Relaxed structures from a DFT study of AlF3 adsorbed on Al-terminated RuAl(100)

They can include metastable forms and reference structures, such as a clean host or a free molecule. Learned potentials proposed many of the starting structures, and made any amorphous part.

A slab (Al49F3Ru36), relaxed in rev-vdW-DF2 with the first 48 atoms held:
88
Lattice="10.7907 0 0 -4.1503 9.9606 0 0 0 25" pbc="T T F"
Al 0 0 6
Al 4.15 0.83 6
Al 8.3 1.66 6
Al 1.66 2.49 6
Al 5.81 3.32 6
Al -0.83 4.15 6
Al 3.32 4.98 6
Al 7.471 5.81 6
Al 0.83 6.64 6
Al 4.98 7.471 6
Al -1.66 8.3 6
Al 2.49 9.131 6
Ru 2.075 0.415 7.496
Ru 6.225 1.245 7.496
Ru -0.415 2.075 7.496
Ru 3.735 2.905 7.496
Ru 7.886 3.735 7.496
Ru 1.245 4.565 7.496
Ru 5.395 5.395 7.496
Ru -1.245 6.225 7.496
Ru 2.905 7.056 7.496
Ru 7.055 7.886 7.496
Ru 0.415 8.716 7.496
Ru 4.565 9.546 7.496
Al 0 0 8.993
Al 4.15 0.83 8.993
Al 8.3 1.66 8.993
Al 1.66 2.49 8.993
Al 5.81 3.32 8.993
Al -0.83 4.15 8.993
Al 3.32 4.98 8.993
Al 7.471 5.81 8.993
Al 0.83 6.64 8.993
Al 4.98 7.471 8.993
Al -1.66 8.3 8.993
Al 2.49 9.131 8.993
Ru 2.075 0.415 10.489
Ru 6.225 1.245 10.489
Ru -0.415 2.075 10.489
Ru 3.735 2.905 10.489
Ru 7.886 3.735 10.489
Ru 1.245 4.565 10.489
Ru 5.395 5.395 10.489
Ru -1.245 6.225 10.489
Ru 2.905 7.056 10.489
Ru 7.055 7.886 10.489
Ru 0.415 8.716 10.489
Ru 4.565 9.546 10.489
Al 0.003 -0.001 11.952
Al 4.162 0.8 11.99
Al 8.297 1.655 11.96
Al 1.662 2.488 11.952
Al 5.813 3.313 11.958
Al -0.827 4.156 11.96
Al 3.316 4.999 11.96
Al 7.478 5.811 11.958
Al 0.825 6.67 12.01
Al 4.961 7.467 11.96
Al -1.628 8.301 11.99
Al 2.461 9.124 12.01
Ru 2.079 0.412 13.502
Ru 6.228 1.232 13.53
Ru -0.41 2.072 13.502
Ru 3.734 2.927 13.491
Ru 7.885 3.736 13.496
Ru 1.249 4.549 13.517
Ru 5.402 5.391 13.515
Ru -1.232 6.228 13.53
Ru 2.881 7.071 13.542
Ru 7.035 7.878 13.491
Ru 4.582 9.548 13.517
Ru 0.423 8.711 13.979
Al 0.008 0.006 14.777
Al 4.117 0.969 14.813
Al 8.31 1.677 14.771
Al 1.657 2.48 14.777
Al 5.821 3.312 14.776
Al -0.842 4.135 14.771
Al 3.331 4.998 14.772
Al 7.482 5.804 14.776
Al 4.968 7.453 14.771
Al -1.801 8.278 14.813
Al 0.856 6.458 14.937
Al 2.669 9.177 14.936
Al 0.583 8.605 16.498
F 0.794 6.827 16.797
F 2.307 9.092 16.796
F -0.352 9.234 17.738

A slab (Al49F3Ru36), relaxed in rev-vdW-DF2 with the first 48 atoms held:
88
Lattice="10.7907 0 0 -4.1503 9.9606 0 0 0 25" pbc="T T F"
Al 0 0 6
Al 4.15 0.83 6
Al 8.3 1.66 6
Al 1.66 2.49 6
Al 5.81 3.32 6
Al -0.83 4.15 6
Al 3.32 4.98 6
Al 7.471 5.81 6
Al 0.83 6.64 6
Al 4.98 7.471 6
Al -1.66 8.3 6
Al 2.49 9.131 6
Ru 2.075 0.415 7.496
Ru 6.225 1.245 7.496
Ru -0.415 2.075 7.496
Ru 3.735 2.905 7.496
Ru 7.886 3.735 7.496
Ru 1.245 4.565 7.496
Ru 5.395 5.395 7.496
Ru -1.245 6.225 7.496
Ru 2.905 7.056 7.496
Ru 7.055 7.886 7.496
Ru 0.415 8.716 7.496
Ru 4.565 9.546 7.496
Al 0 0 8.993
Al 4.15 0.83 8.993
Al 8.3 1.66 8.993
Al 1.66 2.49 8.993
Al 5.81 3.32 8.993
Al -0.83 4.15 8.993
Al 3.32 4.98 8.993
Al 7.471 5.81 8.993
Al 0.83 6.64 8.993
Al 4.98 7.471 8.993
Al -1.66 8.3 8.993
Al 2.49 9.131 8.993
Ru 2.075 0.415 10.489
Ru 6.225 1.245 10.489
Ru -0.415 2.075 10.489
Ru 3.735 2.905 10.489
Ru 7.886 3.735 10.489
Ru 1.245 4.565 10.489
Ru 5.395 5.395 10.489
Ru -1.245 6.225 10.489
Ru 2.905 7.056 10.489
Ru 7.055 7.886 10.489
Ru 0.415 8.716 10.489
Ru 4.565 9.546 10.489
Al 0.029 0.007 12.01
Al 4.118 0.829 11.99
Al 8.319 1.663 11.96
Al 1.665 2.461 12.01
Al 5.803 3.32 11.958
Al -0.826 4.132 11.96
Al 3.317 4.975 11.959
Al 7.468 5.817 11.958
Al 0.828 6.643 11.952
Al 4.984 7.475 11.959
Al -1.672 8.331 11.99
Al 2.487 9.131 11.952
Ru 6.245 1.252 13.49
Ru -0.392 2.06 13.541
Ru 3.721 2.903 13.53
Ru 7.878 3.74 13.514
Ru 1.241 4.582 13.516
Ru 5.395 5.395 13.495
Ru -1.244 6.204 13.49
Ru 2.9 7.059 13.501
Ru 7.053 7.899 13.53
Ru 0.41 8.719 13.502
Ru 4.548 9.543 13.516
Ru 2.067 0.421 13.98
Al 4.291 0.853 14.813
Al 8.313 1.677 14.771
Al 5.799 3.327 14.775
Al -0.841 4.132 14.771
Al 3.332 4.995 14.771
Al 7.46 5.819 14.775
Al 0.833 6.65 14.776
Al 4.971 7.454 14.77
Al -1.628 8.162 14.813
Al 2.482 9.124 14.776
Al 1.633 2.673 14.936
Al 6.461 9.915 14.936
Al 1.907 0.526 16.501
F 0.183 0.038 16.796
F 1.695 2.305 16.797
F -1.312 9.863 17.744

A slab (Al49F3Ru36), relaxed in rev-vdW-DF2 with the first 48 atoms held:
88
Lattice="10.7907 0 0 -4.1503 9.9606 0 0 0 25" pbc="T T F"
Al 0 0 6
Al 4.15 0.83 6
Al 8.3 1.66 6
Al 1.66 2.49 6
Al 5.81 3.32 6
Al -0.83 4.15 6
Al 3.32 4.98 6
Al 7.471 5.81 6
Al 0.83 6.64 6
Al 4.98 7.471 6
Al -1.66 8.3 6
Al 2.49 9.131 6
Ru 2.075 0.415 7.496
Ru 6.225 1.245 7.496
Ru -0.415 2.075 7.496
Ru 3.735 2.905 7.496
Ru 7.886 3.735 7.496
Ru 1.245 4.565 7.496
Ru 5.395 5.395 7.496
Ru -1.245 6.225 7.496
Ru 2.905 7.056 7.496
Ru 7.055 7.886 7.496
Ru 0.415 8.716 7.496
Ru 4.565 9.546 7.496
Al 0 0 8.993
Al 4.15 0.83 8.993
Al 8.3 1.66 8.993
Al 1.66 2.49 8.993
Al 5.81 3.32 8.993
Al -0.83 4.15 8.993
Al 3.32 4.98 8.993
Al 7.471 5.81 8.993
Al 0.83 6.64 8.993
Al 4.98 7.471 8.993
Al -1.66 8.3 8.993
Al 2.49 9.131 8.993
Ru 2.075 0.415 10.489
Ru 6.225 1.245 10.489
Ru -0.415 2.075 10.489
Ru 3.735 2.905 10.489
Ru 7.886 3.735 10.489
Ru 1.245 4.565 10.489
Ru 5.395 5.395 10.489
Ru -1.245 6.225 10.489
Ru 2.905 7.056 10.489
Ru 7.055 7.886 10.489
Ru 0.415 8.716 10.489
Ru 4.565 9.546 10.489
Al 4.147 0.824 11.96
Al 8.298 1.667 11.958
Al 1.659 2.492 11.952
Al 5.814 3.325 11.96
Al -0.842 4.18 11.99
Al 3.317 4.981 11.952
Al 7.499 5.817 12.01
Al 0.798 6.64 11.99
Al 4.999 7.474 11.96
Al -1.655 8.271 12.01
Al 2.483 9.13 11.958
Al 6.645 9.942 11.96
Ru 2.071 0.431 13.517
Ru 6.226 1.245 13.496
Ru -0.414 2.053 13.491
Ru 3.73 2.909 13.503
Ru 7.883 3.748 13.53
Ru 1.241 4.568 13.502
Ru 5.378 5.393 13.517
Ru 2.925 7.062 13.491
Ru 7.079 7.87 13.542
Ru 0.402 8.713 13.53
Ru 4.558 9.55 13.515
Ru -1.254 6.23 13.98
Al 4.162 0.845 14.772
Al 8.29 1.668 14.776
Al 1.663 2.5 14.777
Al 5.801 3.303 14.771
Al -0.797 4.011 14.813
Al 3.312 4.974 14.777
Al 0.97 6.663 14.813
Al 4.992 7.487 14.771
Al 2.478 9.137 14.776
Al 6.629 9.942 14.772
Al 7.291 5.764 14.937
Al -1.687 8.482 14.937
Al -1.415 6.335 16.501
F 7.651 5.848 16.796
F -1.624 8.113 16.798
F -0.485 5.704 17.742
